Relaxed surfaces of Sc3Pd20Ge6 (Fm-3m)

Miller indices refer to the conventional cell with roughly a = 12.3 Å. A slab's termination, or an adsorbate's site, needn't be the most stable one. Unless it was free, the lattice is the bulk crystal's, which may come from another functional.

A (210) slab (24 Ge, 80 Pd and 12 Sc atoms), relaxed in r2SCAN with the first 42 atoms held:
116
Lattice="12.2721 0 0 -6.1361 13.7206 0 0 0 26.4154" pbc="T T F"
Pd -2.114 7.287 11.139
Pd 2.114 7.287 11.139
Pd 4.627 2.025 11.318
Pd 7.645 2.025 11.318
Pd 4.627 8.907 11.273
Pd 7.645 8.907 11.273
Ge 6.136 6.973 11.768
Pd 6.136 4.543 11.901
Sc 0 0 11.993
Ge 3.319 0 11.993
Ge 8.953 0 11.993
Pd 0 9.178 12.085
Ge 0 6.748 12.217
Pd -1.509 4.813 12.712
Pd 1.509 4.813 12.712
Pd -1.509 11.696 12.668
Pd 1.509 11.696 12.668
Pd 4.022 6.434 12.846
Pd 8.25 6.434 12.846
Pd 2.114 1.891 12.938
Pd 10.158 1.891 12.938
Pd 6.136 10.885 12.938
Ge 6.136 2.52 13.253
Sc -3.068 9.604 13.365
Sc 3.068 9.604 13.365
Ge 0 2.969 13.477
Pd 4.022 3.598 13.792
Pd 8.25 3.598 13.792
Pd 6.136 8.324 13.792
Pd -4.022 12.775 13.884
Pd 4.022 12.775 13.884
Pd 4.627 0.675 14.018
Pd 7.645 0.675 14.018
Pd -1.509 7.513 14.062
Pd 1.509 7.513 14.062
Ge 0 12.461 14.513
Pd 0 10.031 14.645
Ge 2.817 5.488 14.737
Sc 6.136 5.488 14.737
Ge 9.455 5.488 14.737
Pd 0 0.945 14.829
Ge 6.136 12.236 14.961
Ge 0 5.232 7.748
Pd 0 13.412 7.733
Pd 0 10.725 8.385
Pd -2.127 6.055 8.649
Pd 2.127 6.055 8.649
Pd 4.673 10.159 8.634
Pd 7.599 10.159 8.634
Sc -3.283 12.312 8.552
Sc 3.283 12.312 8.552
Pd 3.917 2.454 8.71
Pd 8.355 2.454 8.71
Pd -1.404 3.35 8.659
Pd 1.404 3.35 8.659
Ge 0 1.328 8.778
Ge -3.304 8.156 9.013
Ge 3.304 8.156 9.013
Pd 6.136 12.645 9.029
Ge 6.136 1.533 9.275
Pd 6.136 4.007 9.296
Sc 0 8.057 9.418
Pd 2.123 0.794 9.944
Pd 10.149 0.794 9.944
Pd 4.674 6.273 9.917
Pd 7.599 6.273 9.917
Pd -2.159 10.057 10.056
Pd 2.159 10.057 10.056
Pd -1.401 13.134 10.073
Pd 1.401 13.134 10.073
Pd 0 5.275 10.286
Ge 6.136 10.722 10.514
Sc 3.158 4.218 10.677
Sc 9.114 4.218 10.677
Ge 0 11.159 10.701
Pd 0 2.619 11.031
Pd -3.989 11.77 11.127
Pd 3.989 11.77 11.127
Pd -1.477 3.482 15.379
Pd 1.477 3.482 15.379
Pd -4.574 10.365 15.471
Pd 4.574 10.365 15.471
Pd 4.021 7.412 15.575
Pd 8.252 7.412 15.575
Pd -2.134 11.935 15.606
Pd 2.134 11.935 15.606
Pd 6.136 2.797 15.68
Sc 2.966 1.293 16.034
Sc 9.306 1.293 16.034
Ge 0 7.965 16.243
Ge 6.136 8.616 16.255
Pd -2.066 9.226 16.382
Pd 2.066 9.226 16.382
Pd 6.136 0.165 16.461
Pd 4.066 4.555 16.642
Pd 8.206 4.555 16.642
Pd -1.44 6.037 16.707
Pd 1.44 6.037 16.707
Pd -4.677 12.961 16.838
Pd 4.677 12.961 16.838
Sc 0 11.175 17.205
Pd 6.136 6.434 17.332
Pd 0 1.557 17.398
Ge 0 4.097 17.401
Ge -3.301 10.993 17.696
Ge 3.301 10.993 17.696
Ge 6.136 4.08 17.922
Pd 4.389 8.833 17.903
Pd 7.883 8.833 17.903
Pd 2.201 3.058 17.97
Pd 10.071 3.058 17.97
Pd 4.717 2.075 18.057
Pd 7.555 2.075 18.057
Pd -2.122 13.092 18.094
Pd 2.122 13.092 18.094
Ge 6.136 0.196 19.003

A (331) slab (24 Ge, 80 Pd and 12 Sc atoms), relaxed in r2SCAN with the first 45 atoms held:
116
Lattice="8.6777 0 0 4.3388 18.9126 0 0 0 27.3175" pbc="T T F"
Pd 8.678 0.686 11.421
Pd 4.339 14.899 11.65
Ge 6.331 13.397 11.858
Ge 11.025 13.397 11.858
Sc 8.678 3.982 12.031
Ge 4.339 3.737 12.088
Pd 7.183 15.65 12.203
Pd 10.172 15.65 12.203
Pd 2.844 9.368 12.297
Pd 5.834 9.368 12.297
Pd 4.339 11.961 12.343
Pd 2.205 2.464 12.388
Pd 6.473 2.464 12.388
Pd 8.678 8.942 13.127
Pd 6.543 18.439 13.081
Pd 10.812 18.439 13.081
Pd 7.183 11.535 13.172
Pd 10.172 11.535 13.172
Pd 2.844 5.253 13.267
Pd 5.834 5.253 13.267
Sc 4.339 16.922 13.438
Ge 8.678 17.166 13.381
Ge 1.992 7.506 13.611
Ge 6.686 7.506 13.611
Pd 8.678 6.005 13.819
Pd 8.678 1.305 14.048
Pd 5.688 13.936 14.142
Sc 8.678 13.936 14.142
Pd 11.667 13.936 14.142
Pd 4.339 7.654 14.237
Pd 4.339 2.954 14.466
Ge 2.347 1.452 14.673
Ge 6.331 1.452 14.673
Sc 4.339 10.949 14.846
Ge 8.678 10.705 14.904
Pd 1.495 3.705 15.018
Pd 7.183 3.705 15.018
Pd 7.183 16.336 15.112
Pd 10.172 16.336 15.112
Pd 4.339 0.016 15.158
Pd 6.543 9.432 15.204
Pd 10.812 9.432 15.204
Pd 2.134 6.494 15.896
Pd 6.543 6.494 15.896
Pd 4.339 15.91 15.942
Ge 8.678 3.027 7.569
Pd 2.087 4.343 7.648
Pd 6.59 4.344 7.649
Sc 4.339 3.163 8.328
Pd 4.339 5.92 8.464
Pd 2.938 0.019 8.561
Pd 5.74 0.018 8.562
Sc 8.678 0.023 8.822
Ge 2 6.492 8.843
Ge 6.677 6.493 8.846
Ge 4.338 15.562 9.046
Pd 8.678 7.889 9.091
Pd 1.469 2.339 9.435
Pd 7.209 2.339 9.435
Pd 8.678 4.978 9.46
Pd 2.635 8.724 9.598
Pd 6.046 8.726 9.6
Pd 6.409 14.359 9.629
Pd 10.946 14.359 9.629
Sc 8.678 15.712 9.77
Pd 6.482 11.468 10.337
Pd 10.872 11.467 10.338
Pd 5.851 17.086 10.261
Pd 11.504 17.086 10.261
Pd 2.765 4.573 10.399
Pd 5.913 4.573 10.399
Ge 4.338 10.27 10.382
Pd 4.339 1.888 10.483
Ge 2.321 0.469 10.803
Ge 6.357 0.47 10.804
Sc 8.677 9.986 10.793
Pd 8.677 13.172 11.03
Pd 8.677 17.95 11.033
Pd 7.3 6.899 11.329
Pd 10.056 6.899 11.329
Sc 4.34 6.99 11.31
Pd 7.16 12.274 15.986
Pd 10.194 12.275 15.987
Pd 5.769 18.509 15.979
Pd 11.587 18.509 15.978
Ge 8.678 5.235 16.223
Sc 4.339 5.003 16.306
Pd 4.338 12.983 16.564
Ge 6.302 14.44 16.586
Ge 11.053 14.441 16.586
Pd 4.339 8.288 16.848
Sc 8.678 1.924 16.902
Pd 2.973 2.029 16.953
Pd 5.706 2.03 16.953
Pd 8.677 14.864 16.984
Pd 8.677 9.861 17.198
Pd 3.004 10.662 17.504
Pd 5.673 10.662 17.503
Sc 8.676 18.019 17.495
Ge 1.975 8.464 17.655
Ge 6.702 8.464 17.655
Pd 1.535 4.293 17.885
Pd 7.143 4.293 17.885
Pd 8.677 7.009 17.888
Pd 6.517 16.526 17.853
Pd 10.837 16.528 17.853
Ge 4.339 17.624 17.944
Pd 3.009 6.436 18.499
Pd 5.67 6.435 18.5
Pd 1.682 0.294 18.712
Pd 6.997 0.295 18.713
Pd 4.339 3.968 18.788
Pd 4.34 1.107 19.298
Ge 2.415 2.592 19.44
Ge 6.263 2.593 19.442
Pd 8.678 2.47 19.486

A (100) slab (12 Ge, 40 Pd and 6 Sc atoms), relaxed in r2SCAN with the first 24 atoms held:
58
Lattice="8.6777 0 0 0 8.6777 0 0 0 25.663" pbc="T T F"
Pd 4.339 2.205 10.568
Pd 2.205 4.339 10.568
Pd 6.473 4.339 10.568
Pd 4.339 6.473 10.568
Sc 0 0 12.077
Pd 2.989 0 12.077
Pd 5.688 0 12.077
Ge 2.347 2.347 12.077
Ge 6.331 2.347 12.077
Pd 0 2.989 12.077
Pd 0 5.688 12.077
Ge 2.347 6.331 12.077
Ge 6.331 6.331 12.077
Pd 4.339 2.205 13.586
Pd 2.205 4.339 13.586
Pd 6.473 4.339 13.586
Pd 4.339 6.473 13.586
Pd 1.495 1.495 14.191
Pd 7.183 1.495 14.191
Pd 1.495 7.183 14.191
Pd 7.183 7.183 14.191
Ge 4.339 4.339 14.894
Sc 4.339 0 15.145
Sc 0 4.339 15.145
Pd 2.221 0 7.604
Pd 6.457 0 7.604
Pd 0 2.221 7.604
Pd 0 6.457 7.604
Pd 2.773 2.773 8.082
Pd 5.905 2.773 8.082
Pd 2.773 5.905 8.082
Pd 5.905 5.905 8.082
Ge 0 0 8.651
Ge 4.339 4.339 9.008
Sc 4.339 0 9.142
Sc 0 4.339 9.142
Pd 1.471 1.471 9.993
Pd 7.207 1.471 9.993
Pd 1.471 7.207 9.993
Pd 7.207 7.207 9.993
Ge 0 0 15.453
Pd 2.828 2.828 16.067
Pd 5.85 2.828 16.067
Pd 2.828 5.85 16.067
Pd 5.85 5.85 16.067
Pd 2.07 0 16.846
Pd 6.608 0 16.846
Pd 0 2.07 16.846
Pd 0 6.608 16.846
Pd 4.339 1.357 17.893
Pd 1.357 4.339 17.893
Sc 4.339 4.339 17.897
Pd 7.32 4.339 17.893
Pd 4.339 7.32 17.893
Ge 2.064 2.064 18.353
Ge 6.614 2.064 18.353
Ge 2.064 6.614 18.353
Ge 6.614 6.614 18.353

A (331) slab (24 Ge, 80 Pd and 12 Sc atoms), relaxed in r2SCAN:
116
Lattice="8.6777 0 0 4.3388 18.9126 0 0 0 25.4692" pbc="T T F"
Ge 8.677 3.031 7.515
Pd 2.105 4.334 7.542
Pd 6.572 4.338 7.542
Pd 4.34 13.904 7.685
Pd 5.941 16.532 7.832
Pd 11.414 16.53 7.831
Ge 6.338 12.543 7.887
Ge 11.02 12.542 7.887
Pd 10.005 10.35 8.047
Pd 7.359 10.354 8.044
Sc 4.34 3.18 8.278
Pd 4.34 11.098 8.256
Pd 4.338 5.953 8.421
Pd 8.679 12.852 8.583
Pd 7.322 18.688 8.634
Pd 10.032 18.685 8.633
Ge 1.964 6.5 8.711
Ge 6.712 6.503 8.716
Sc 4.338 18.7 8.748
Pd 8.679 7.979 8.873
Pd 1.518 2.254 9.281
Pd 7.156 2.253 9.278
Pd 8.677 5.008 9.288
Ge 4.339 15.627 9.365
Pd 2.83 8.641 9.452
Pd 5.864 8.65 9.463
Sc 8.678 15.979 9.491
Pd 6.496 14.388 9.637
Pd 10.861 14.388 9.637
Pd 2.675 4.563 10.297
Pd 6.003 4.563 10.297
Pd 6.422 11.59 10.312
Pd 10.934 11.59 10.314
Pd 4.338 1.842 10.4
Ge 4.338 10.255 10.517
Sc 8.678 10.103 10.584
Pd 5.767 17.166 10.652
Pd 11.587 17.166 10.651
Ge 2.326 0.488 10.824
Ge 6.349 0.487 10.822
Sc 4.341 6.932 11.236
Pd 7.312 6.948 11.194
Pd 10.048 6.952 11.191
Pd 8.677 17.929 11.205
Pd 8.677 13.289 11.256
Pd 8.676 0.9 11.378
Sc 8.678 4.024 11.843
Pd 4.338 14.886 11.78
Ge 4.339 3.794 11.901
Ge 6.337 13.404 11.977
Ge 11.018 13.404 11.978
Pd 2.208 2.481 12.329
Pd 6.469 2.48 12.328
Pd 2.88 9.398 12.282
Pd 5.792 9.399 12.289
Pd 7.197 15.637 12.319
Pd 10.156 15.637 12.318
Pd 4.339 11.962 12.422
Pd 8.678 8.941 13.048
Pd 6.548 18.423 13.141
Pd 10.808 18.423 13.14
Pd 2.86 5.267 13.151
Pd 5.82 5.267 13.151
Pd 7.224 11.505 13.18
Pd 10.137 11.506 13.187
Ge 1.999 7.5 13.492
Ge 6.68 7.5 13.492
Sc 4.339 16.879 13.626
Ge 8.678 17.11 13.568
Pd 8.679 6.017 13.689
Pd 8.679 1.091 14.092
Pd 4.339 7.615 14.214
Sc 8.675 13.971 14.233
Pd 4.339 2.974 14.264
Pd 5.705 13.955 14.275
Pd 11.646 13.952 14.278
Ge 2.328 1.503 14.647
Ge 6.351 1.503 14.645
Pd 1.429 3.738 14.818
Pd 7.25 3.737 14.817
Sc 4.338 10.801 14.885
Ge 8.678 10.649 14.953
Pd 4.34 0.149 15.069
Pd 6.594 9.314 15.157
Pd 10.761 9.313 15.156
Pd 7.014 16.34 15.173
Pd 10.342 16.34 15.172
Pd 2.156 6.515 15.833
Pd 6.521 6.515 15.833
Sc 4.339 4.925 15.979
Pd 7.153 12.253 16.007
Pd 10.186 12.262 16.017
Ge 8.677 5.276 16.104
Pd 4.339 15.896 16.182
Pd 11.499 18.649 16.188
Pd 5.861 18.651 16.191
Pd 4.337 12.925 16.596
Sc 8.679 2.203 16.721
Pd 2.985 2.218 16.836
Pd 5.695 2.215 16.835
Ge 6.305 14.4 16.754
Ge 11.053 14.403 16.758
Pd 4.337 8.051 16.886
Pd 8.678 14.95 17.048
Pd 8.676 9.805 17.214
Sc 8.677 17.723 17.192
Pd 5.658 10.549 17.426
Pd 3.011 10.553 17.422
Pd 1.602 4.373 17.638
Pd 7.075 4.372 17.637
Ge 1.997 8.361 17.582
Ge 6.679 8.36 17.582
Pd 8.677 7 17.784
Pd 6.445 16.565 17.927
Pd 10.911 16.569 17.927
Ge 4.34 17.872 17.954
